Relaxed structures from a DFT study of dicobalt hexacarbonyl tert-butylacetylene adsorbed on bare Ru(0001)

They can include metastable forms and reference structures, such as a clean host or a free molecule. Learned potentials proposed many of the starting structures, and made any amorphous part.

A slab (C12Co2H10O6Ru100), relaxed in r2SCAN+rVV10 with the first 50 atoms held:
130
Lattice="13.485 0 0 -6.7425 11.6784 0 0 0 30" pbc="T T F"
Ru 0 1.557 5
Ru 2.697 1.557 5
Ru 5.394 1.557 5
Ru 8.091 1.557 5
Ru 10.788 1.557 5
Ru -1.349 3.893 5
Ru 1.349 3.893 5
Ru 4.045 3.893 5
Ru 6.742 3.893 5
Ru 9.44 3.893 5
Ru -2.697 6.229 5
Ru 0 6.229 5
Ru 2.697 6.229 5
Ru 5.394 6.229 5
Ru 8.091 6.229 5
Ru -4.045 8.564 5
Ru -1.349 8.564 5
Ru 1.349 8.564 5
Ru 4.045 8.564 5
Ru 6.742 8.564 5
Ru -5.394 10.9 5
Ru -2.697 10.9 5
Ru 0 10.9 5
Ru 2.697 10.9 5
Ru 5.394 10.9 5
Ru 1.349 0.779 7.126
Ru 4.045 0.779 7.126
Ru 6.742 0.779 7.126
Ru 9.44 0.779 7.126
Ru 12.136 0.779 7.126
Ru 0 3.114 7.126
Ru 2.697 3.114 7.126
Ru 5.394 3.114 7.126
Ru 8.091 3.114 7.126
Ru 10.788 3.114 7.126
Ru -1.349 5.45 7.126
Ru 1.349 5.45 7.126
Ru 4.045 5.45 7.126
Ru 6.742 5.45 7.126
Ru 9.44 5.45 7.126
Ru -2.697 7.786 7.126
Ru 0 7.786 7.126
Ru 2.697 7.786 7.126
Ru 5.394 7.786 7.126
Ru 8.091 7.786 7.126
Ru -4.045 10.121 7.126
Ru -1.349 10.121 7.126
Ru 1.349 10.121 7.126
Ru 4.045 10.121 7.126
Ru 6.742 10.121 7.126
Ru 10.784 1.563 9.25
Ru -1.346 3.894 9.233
Ru 1.349 3.896 9.248
Ru 4.048 3.882 9.242
Ru 0.001 6.225 9.248
Ru 5.418 6.232 9.245
Ru 8.087 6.223 9.214
Ru -4.041 8.559 9.235
Ru 1.341 8.571 9.243
Ru 4.059 8.586 9.248
Ru -5.395 10.904 9.234
Ru 5.384 10.898 9.212
Ru -0.001 1.553 9.257
Ru 2.701 1.556 9.255
Ru 5.393 1.557 9.257
Ru 8.089 1.556 9.255
Ru 6.75 3.904 9.254
Ru 9.444 3.889 9.251
Ru -2.7 6.23 9.257
Ru 2.693 6.227 9.255
Ru -1.348 8.567 9.255
Ru 6.737 8.559 9.277
Ru -2.686 10.905 9.252
Ru -0.001 10.898 9.256
Ru 2.708 10.901 9.257
Ru 1.381 0.826 11.29
Ru 4.06 0.788 11.3
Ru 6.75 0.779 11.304
Ru 9.409 0.791 11.294
Ru 12.135 0.842 11.316
Ru 0.024 3.132 11.29
Ru 2.687 3.086 11.29
Ru 5.401 3.077 11.295
Ru 8.088 3.081 11.294
Ru 10.794 3.116 11.279
Ru 1.323 5.436 11.287
Ru 4.005 5.391 11.296
Ru 9.5 5.412 11.323
Ru -1.319 5.456 11.291
Ru -2.636 7.787 11.293
Ru -0.025 7.786 11.291
Ru 2.629 7.781 11.3
Ru -4.043 10.118 11.327
Ru -1.331 10.127 11.301
Ru 1.318 10.141 11.295
Ru 8.137 7.821 11.45
Ru 6.801 10.135 11.444
Ru 6.769 5.414 11.463
Ru 5.369 7.77 11.472
Ru 4.028 10.156 11.468
C 5.35 6.122 12.861
C 8.309 6.225 12.935
C 3.944 8.582 12.878
C 8.033 9.31 12.893
C 5.525 11.08 12.923
H -4.462 9.916 13.131
O 12.252 0.533 13.438
O 4.388 5.543 13.402
O 9.28 5.644 13.449
O 2.963 8.037 13.413
Co 6.832 7.085 13.55
Co 5.528 9.372 13.553
C 7.401 8.907 14.115
H -3.336 9.328 14.637
H -5.007 11.321 14.638
C 6.694 6.288 15.101
C 4.833 9.724 15.115
H -3.883 7.745 15.216
C -3.935 8.821 15.398
C 8.085 9.305 15.43
C -5.423 10.843 15.53
H -6.439 11.218 15.665
O 6.563 5.618 16.017
O 4.264 10.027 16.06
H -3.471 9.026 16.366
H -4.824 11.159 16.386
H 6.358 8.735 16.664
C 7.446 8.717 16.688
H 7.766 7.69 16.852
H 7.766 9.294 17.557

A slab (C12Co2H10O6Ru100), relaxed in r2SCAN+rVV10 with the first 50 atoms held:
130
Lattice="13.485 0 0 -6.7425 11.6784 0 0 0 30" pbc="T T F"
Ru 0 1.557 5
Ru 2.697 1.557 5
Ru 5.394 1.557 5
Ru 8.091 1.557 5
Ru 10.788 1.557 5
Ru -1.349 3.893 5
Ru 1.349 3.893 5
Ru 4.045 3.893 5
Ru 6.742 3.893 5
Ru 9.44 3.893 5
Ru -2.697 6.229 5
Ru 0 6.229 5
Ru 2.697 6.229 5
Ru 5.394 6.229 5
Ru 8.091 6.229 5
Ru -4.045 8.564 5
Ru -1.349 8.564 5
Ru 1.349 8.564 5
Ru 4.045 8.564 5
Ru 6.742 8.564 5
Ru -5.394 10.9 5
Ru -2.697 10.9 5
Ru 0 10.9 5
Ru 2.697 10.9 5
Ru 5.394 10.9 5
Ru 1.349 0.779 7.126
Ru 4.045 0.779 7.126
Ru 6.742 0.779 7.126
Ru 9.44 0.779 7.126
Ru 12.136 0.779 7.126
Ru 0 3.114 7.126
Ru 2.697 3.114 7.126
Ru 5.394 3.114 7.126
Ru 8.091 3.114 7.126
Ru 10.788 3.114 7.126
Ru -1.349 5.45 7.126
Ru 1.349 5.45 7.126
Ru 4.045 5.45 7.126
Ru 6.742 5.45 7.126
Ru 9.44 5.45 7.126
Ru -2.697 7.786 7.126
Ru 0 7.786 7.126
Ru 2.697 7.786 7.126
Ru 5.394 7.786 7.126
Ru 8.091 7.786 7.126
Ru -4.045 10.121 7.126
Ru -1.349 10.121 7.126
Ru 1.349 10.121 7.126
Ru 4.045 10.121 7.126
Ru 6.742 10.121 7.126
Ru 2.698 1.556 9.248
Ru 5.405 1.563 9.237
Ru 8.094 1.558 9.247
Ru 10.791 1.555 9.242
Ru -1.343 3.9 9.237
Ru 1.339 3.9 9.247
Ru 4.06 3.899 9.235
Ru 9.434 3.904 9.239
Ru -2.693 6.231 9.249
Ru 5.396 6.23 9.248
Ru 8.1 6.22 9.239
Ru -4.034 8.567 9.238
Ru 1.352 8.564 9.241
Ru 6.745 8.57 9.239
Ru 5.394 10.904 9.202
Ru -0.005 1.55 9.28
Ru 6.74 3.891 9.262
Ru 0.003 6.224 9.258
Ru 2.692 6.229 9.253
Ru -1.352 8.569 9.259
Ru 4.044 8.565 9.257
Ru -5.4 10.901 9.278
Ru -2.697 10.886 9.251
Ru -0.002 10.894 9.253
Ru 2.695 10.899 9.258
Ru 4.117 0.782 11.303
Ru 6.771 0.782 11.289
Ru 9.381 0.77 11.291
Ru 5.428 3.13 11.285
Ru 8.077 3.115 11.286
Ru 10.756 3.144 11.31
Ru 2.741 3.167 11.297
Ru 6.738 5.434 11.285
Ru 9.434 5.445 11.28
Ru -1.336 5.491 11.297
Ru 1.339 5.494 11.301
Ru 4.067 5.468 11.288
Ru 5.358 7.739 11.286
Ru 8.109 7.741 11.309
Ru -2.652 7.771 11.299
Ru 0.008 7.787 11.304
Ru 2.695 7.775 11.299
Ru -1.307 10.092 11.305
Ru 1.338 10.117 11.299
Ru 4.038 10.12 11.328
Ru 1.368 0.788 11.447
Ru 12.102 0.806 11.455
Ru 0.009 3.114 11.453
Ru -4.038 10.125 11.455
Ru 6.753 10.077 11.451
C 5.447 10.924 12.806
C 1.388 2.485 12.933
C -3.899 11.62 12.948
C 11.888 2.295 13.017
C 7.89 9.15 13.01
H 4.455 10.298 13.071
O 2.373 3.03 13.438
O 3.806 0.523 13.45
O 10.938 2.92 13.482
O 7.964 8.015 13.476
Co -0.076 1.484 13.553
Co -5.511 10.873 13.557
C 6.067 11.321 14.044
H 5.032 8.877 14.535
H 3.296 10.832 14.52
H 10.546 0.75 15.097
C 0.09 2.222 15.131
C -4.859 10.56 15.145
C 5.352 10.902 15.343
C 3.876 11.355 15.284
C 5.401 9.364 15.442
H 6.417 9.01 15.62
O 0.247 2.851 16.071
O -4.322 10.28 16.115
H 3.404 11.145 16.246
H 4.772 9.036 16.273
H -6.455 11.49 16.637
C 5.942 11.495 16.622
H 12.344 0.839 16.779
H 5.599 10.91 17.479

A slab (C12Co2H10O6Ru100), relaxed in r2SCAN+rVV10 with the first 50 atoms held:
130
Lattice="13.485 0 0 -6.7425 11.6784 0 0 0 30" pbc="T T F"
Ru 0 1.557 5
Ru 2.697 1.557 5
Ru 5.394 1.557 5
Ru 8.091 1.557 5
Ru 10.788 1.557 5
Ru -1.349 3.893 5
Ru 1.349 3.893 5
Ru 4.045 3.893 5
Ru 6.742 3.893 5
Ru 9.44 3.893 5
Ru -2.697 6.229 5
Ru 0 6.229 5
Ru 2.697 6.229 5
Ru 5.394 6.229 5
Ru 8.091 6.229 5
Ru -4.045 8.564 5
Ru -1.349 8.564 5
Ru 1.349 8.564 5
Ru 4.045 8.564 5
Ru 6.742 8.564 5
Ru -5.394 10.9 5
Ru -2.697 10.9 5
Ru 0 10.9 5
Ru 2.697 10.9 5
Ru 5.394 10.9 5
Ru 1.349 0.779 7.126
Ru 4.045 0.779 7.126
Ru 6.742 0.779 7.126
Ru 9.44 0.779 7.126
Ru 12.136 0.779 7.126
Ru 0 3.114 7.126
Ru 2.697 3.114 7.126
Ru 5.394 3.114 7.126
Ru 8.091 3.114 7.126
Ru 10.788 3.114 7.126
Ru -1.349 5.45 7.126
Ru 1.349 5.45 7.126
Ru 4.045 5.45 7.126
Ru 6.742 5.45 7.126
Ru 9.44 5.45 7.126
Ru -2.697 7.786 7.126
Ru 0 7.786 7.126
Ru 2.697 7.786 7.126
Ru 5.394 7.786 7.126
Ru 8.091 7.786 7.126
Ru -4.045 10.121 7.126
Ru -1.349 10.121 7.126
Ru 1.349 10.121 7.126
Ru 4.045 10.121 7.126
Ru 6.742 10.121 7.126
Ru 2.702 1.557 9.218
Ru 8.084 1.562 9.234
Ru 10.784 1.551 9.209
Ru -1.354 3.905 9.215
Ru 1.364 3.886 9.249
Ru 9.429 3.891 9.2
Ru -2.687 6.226 9.246
Ru 8.081 6.233 9.232
Ru 6.74 8.568 9.246
Ru -2.695 10.901 9.244
Ru 2.696 10.903 9.243
Ru 0.006 1.543 9.253
Ru 5.397 1.56 9.253
Ru 4.044 3.889 9.26
Ru 6.752 3.889 9.255
Ru -0.001 6.227 9.254
Ru 2.694 6.232 9.261
Ru 5.391 6.229 9.259
Ru 4.045 8.547 9.252
Ru -4.038 8.561 9.251
Ru -1.352 8.568 9.267
Ru 1.35 8.565 9.256
Ru -5.392 10.905 9.267
Ru 0.001 10.899 9.264
Ru 5.4 10.905 9.269
Ru 6.72 0.735 11.313
Ru 4.045 0.765 11.299
Ru 0.014 3.14 11.338
Ru 2.712 3.104 11.295
Ru 5.351 3.125 11.315
Ru 10.812 3.119 11.325
Ru 4.047 5.445 11.302
Ru -1.301 5.463 11.305
Ru 1.359 5.456 11.298
Ru 6.717 5.478 11.304
Ru 9.404 5.487 11.317
Ru -2.683 7.789 11.347
Ru 0.016 7.791 11.299
Ru 2.685 7.764 11.299
Ru 5.404 7.764 11.294
Ru 8.062 7.797 11.283
Ru -4.023 10.117 11.296
Ru -1.347 10.138 11.3
Ru 1.331 10.109 11.296
Ru 4.021 10.072 11.323
Ru 6.791 10.081 11.34
Ru 1.384 0.75 11.361
Ru 9.448 0.798 11.363
Ru 12.155 0.751 11.472
Ru 8.086 3.107 11.482
C 0.065 0.103 12.844
C 10.599 0.054 12.949
C -1.426 3.257 12.972
C 7.212 2.536 13.056
H -0.259 3.036 13.127
C 10.022 5.992 13.146
Co 9.724 4.177 13.411
O 3.872 10.601 13.448
Co 10.673 1.835 13.457
O -3.075 7.006 13.665
O -6.593 11.598 14.008
O 6.78 2.217 14.09
C -2.058 3.627 14.147
H 0.288 5.009 14.347
H -1.065 6.067 14.787
C 8.768 4.368 14.853
C 10.172 1.366 15.059
H 0.314 2.569 15.058
C -0.454 5.227 15.12
C -1.321 3.99 15.431
O 8.048 4.52 15.73
C -0.395 2.835 15.847
H 0.081 5.531 16.023
O 9.795 1.055 16.093
H -0.956 1.937 16.105
H -2.838 5.226 16.373
C -2.257 4.328 16.587
H 0.184 3.14 16.721
H 10.543 3.511 16.812
H -1.666 4.523 17.484

A slab (C12Co2H10O6Ru100), relaxed in rev-vdW-DF2 with the first 50 atoms held:
130
Lattice="13.5565 0 0 -6.7782 11.7403 0 0 0 30.159" pbc="T T F"
Ru 0 1.565 5.027
Ru 2.711 1.565 5.027
Ru 5.423 1.565 5.027
Ru 8.134 1.565 5.027
Ru 10.845 1.565 5.027
Ru -1.356 3.914 5.027
Ru 1.356 3.914 5.027
Ru 4.066 3.914 5.027
Ru 6.778 3.914 5.027
Ru 9.49 3.914 5.027
Ru -2.711 6.262 5.027
Ru 0 6.262 5.027
Ru 2.711 6.262 5.027
Ru 5.423 6.262 5.027
Ru 8.134 6.262 5.027
Ru -4.066 8.609 5.027
Ru -1.356 8.609 5.027
Ru 1.356 8.609 5.027
Ru 4.066 8.609 5.027
Ru 6.778 8.609 5.027
Ru -5.423 10.958 5.027
Ru -2.711 10.958 5.027
Ru 0 10.958 5.027
Ru 2.711 10.958 5.027
Ru 5.423 10.958 5.027
Ru 1.356 0.783 7.164
Ru 4.066 0.783 7.164
Ru 6.778 0.783 7.164
Ru 9.49 0.783 7.164
Ru 12.2 0.783 7.164
Ru 0 3.131 7.164
Ru 2.711 3.131 7.164
Ru 5.423 3.131 7.164
Ru 8.134 3.131 7.164
Ru 10.845 3.131 7.164
Ru -1.356 5.479 7.164
Ru 1.356 5.479 7.164
Ru 4.066 5.479 7.164
Ru 6.778 5.479 7.164
Ru 9.49 5.479 7.164
Ru -2.711 7.827 7.164
Ru 0 7.827 7.164
Ru 2.711 7.827 7.164
Ru 5.423 7.827 7.164
Ru 8.134 7.827 7.164
Ru -4.066 10.175 7.164
Ru -1.356 10.175 7.164
Ru 1.356 10.175 7.164
Ru 4.066 10.175 7.164
Ru 6.778 10.175 7.164
Ru 0 1.561 9.305
Ru 2.714 1.564 9.301
Ru 5.421 1.566 9.304
Ru 8.132 1.565 9.302
Ru 10.841 1.572 9.298
Ru -1.354 3.915 9.281
Ru 1.355 3.917 9.295
Ru 4.07 3.903 9.291
Ru 6.785 3.925 9.303
Ru 9.494 3.909 9.299
Ru -2.714 6.263 9.305
Ru 0.002 6.258 9.295
Ru 2.707 6.26 9.305
Ru 5.446 6.265 9.294
Ru 8.129 6.257 9.264
Ru -4.063 8.604 9.286
Ru -1.356 8.612 9.301
Ru 1.348 8.617 9.292
Ru 4.08 8.631 9.296
Ru 6.773 8.605 9.325
Ru -5.424 10.962 9.284
Ru -2.7 10.963 9.301
Ru 0 10.955 9.303
Ru 2.722 10.958 9.305
Ru 5.413 10.955 9.262
Ru 10.852 3.134 11.341
Ru 1.328 5.465 11.348
Ru 1.389 0.83 11.351
Ru 4.081 0.792 11.361
Ru 6.785 0.783 11.364
Ru 9.458 0.796 11.356
Ru 12.198 0.849 11.376
Ru 0.022 3.15 11.351
Ru 2.7 3.103 11.35
Ru 5.43 3.092 11.355
Ru 8.129 3.097 11.355
Ru 4.024 5.419 11.357
Ru 9.552 5.44 11.382
Ru -1.327 5.484 11.353
Ru -2.651 7.83 11.354
Ru -0.026 7.827 11.351
Ru 2.641 7.821 11.361
Ru -4.062 10.173 11.386
Ru -1.339 10.181 11.361
Ru 1.324 10.197 11.356
Ru 6.805 5.443 11.524
Ru 5.398 7.811 11.527
Ru 8.177 7.864 11.51
Ru 4.05 10.21 11.528
Ru 6.836 10.187 11.504
C 5.373 6.16 12.924
C 3.967 8.622 12.94
C 8.346 6.252 12.982
C 8.076 9.361 12.961
C 5.542 11.136 12.972
H -4.486 9.972 13.202
O 12.309 0.528 13.507
O 4.406 5.577 13.47
O 9.319 5.677 13.517
O 2.98 8.074 13.482
Co 6.862 7.124 13.618
Co 5.557 9.416 13.622
C 7.446 8.955 14.185
H -3.355 9.352 14.703
H -4.994 11.371 14.722
C 6.734 6.307 15.172
C 4.849 9.776 15.19
H -3.909 7.768 15.307
C -3.958 8.854 15.478
C 8.13 9.347 15.507
C -5.437 10.891 15.61
H -6.458 11.28 15.726
O 6.613 5.614 16.084
O 4.261 10.088 16.131
H -3.486 9.072 16.448
H -4.848 11.202 16.486
H 6.387 8.803 16.747
C 7.482 8.761 16.767
H 7.784 7.72 16.926
H 7.819 9.331 17.646

A slab (C12Co2H10O6Ru100), relaxed in vdW-DF2 with the first 50 atoms held:
130
Lattice="13.9732 0 0 -6.9866 12.1011 0 0 0 31.086" pbc="T T F"
Ru 0 1.613 5.181
Ru 2.795 1.613 5.181
Ru 5.589 1.613 5.181
Ru 8.384 1.613 5.181
Ru 11.178 1.613 5.181
Ru -1.398 4.034 5.181
Ru 1.398 4.034 5.181
Ru 4.191 4.034 5.181
Ru 6.986 4.034 5.181
Ru 9.782 4.034 5.181
Ru -2.795 6.455 5.181
Ru 0 6.455 5.181
Ru 2.795 6.455 5.181
Ru 5.589 6.455 5.181
Ru 8.384 6.455 5.181
Ru -4.191 8.874 5.181
Ru -1.398 8.874 5.181
Ru 1.398 8.874 5.181
Ru 4.191 8.874 5.181
Ru 6.986 8.874 5.181
Ru -5.589 11.295 5.181
Ru -2.795 11.295 5.181
Ru 0 11.295 5.181
Ru 2.795 11.295 5.181
Ru 5.589 11.295 5.181
Ru 1.398 0.807 7.384
Ru 4.191 0.807 7.384
Ru 6.986 0.807 7.384
Ru 9.782 0.807 7.384
Ru 12.575 0.807 7.384
Ru 0 3.227 7.384
Ru 2.795 3.227 7.384
Ru 5.589 3.227 7.384
Ru 8.384 3.227 7.384
Ru 11.178 3.227 7.384
Ru -1.398 5.647 7.384
Ru 1.398 5.647 7.384
Ru 4.191 5.647 7.384
Ru 6.986 5.647 7.384
Ru 9.782 5.647 7.384
Ru -2.795 8.068 7.384
Ru 0 8.068 7.384
Ru 2.795 8.068 7.384
Ru 5.589 8.068 7.384
Ru 8.384 8.068 7.384
Ru -4.191 10.487 7.384
Ru -1.398 10.487 7.384
Ru 1.398 10.487 7.384
Ru 4.191 10.487 7.384
Ru 6.986 10.487 7.384
Ru 5.583 11.292 9.55
Ru -0.003 1.609 9.589
Ru 2.797 1.616 9.583
Ru 5.587 1.615 9.586
Ru 8.381 1.614 9.586
Ru 11.175 1.621 9.586
Ru -1.397 4.036 9.565
Ru 1.395 4.038 9.578
Ru 4.191 4.023 9.573
Ru 6.993 4.05 9.589
Ru 9.785 4.031 9.587
Ru -2.8 6.456 9.589
Ru 0 6.45 9.579
Ru 2.785 6.451 9.589
Ru 5.615 6.465 9.583
Ru 8.38 6.455 9.552
Ru -4.194 8.867 9.573
Ru -1.396 8.876 9.583
Ru 1.386 8.881 9.574
Ru 4.212 8.898 9.587
Ru 6.986 8.874 9.625
Ru -5.597 11.297 9.571
Ru -2.784 11.302 9.591
Ru -0.001 11.294 9.585
Ru 2.808 11.295 9.591
Ru 4.207 0.821 11.704
Ru 6.994 0.809 11.707
Ru 9.747 0.819 11.698
Ru 1.435 0.863 11.689
Ru 12.569 0.872 11.719
Ru 0.02 3.246 11.694
Ru 2.779 3.202 11.695
Ru 5.596 3.187 11.694
Ru 8.375 3.196 11.698
Ru 11.184 3.232 11.686
Ru 1.366 5.634 11.691
Ru 4.141 5.585 11.688
Ru 9.841 5.61 11.725
Ru -1.372 5.653 11.697
Ru -2.726 8.072 11.692
Ru -0.027 8.066 11.697
Ru 2.716 8.058 11.691
Ru -4.173 10.495 11.705
Ru -1.378 10.495 11.705
Ru 1.362 10.513 11.695
Ru 7.005 5.61 11.864
Ru 5.569 8.058 11.907
Ru 8.444 8.118 11.917
Ru 4.165 10.517 11.868
Ru 7.061 10.51 11.911
C 5.584 6.347 13.337
C 4.101 8.94 13.362
C 8.309 9.641 13.424
C 8.652 6.512 13.471
C 5.799 11.489 13.458
H -4.702 10.234 13.618
O 4.617 5.774 13.874
O 3.124 8.383 13.891
O 12.742 0.519 13.953
O 9.611 5.912 13.966
Co 7.099 7.326 14.093
Co 5.722 9.738 14.097
C 7.68 9.234 14.643
H -3.52 9.643 15.189
H -5.176 11.68 15.224
C 6.931 6.497 15.687
C 4.988 10.067 15.709
H -4.053 8.071 15.807
C -4.113 9.151 15.963
C 8.374 9.637 15.983
C -5.615 11.197 16.101
H -6.631 11.578 16.221
O 6.786 5.824 16.611
O 4.407 10.342 16.667
H -3.648 9.38 16.925
H -5.033 11.499 16.974
C 7.723 9.045 17.258
H 6.638 9.114 17.254
H 7.999 8.001 17.397
H 8.086 9.591 18.133
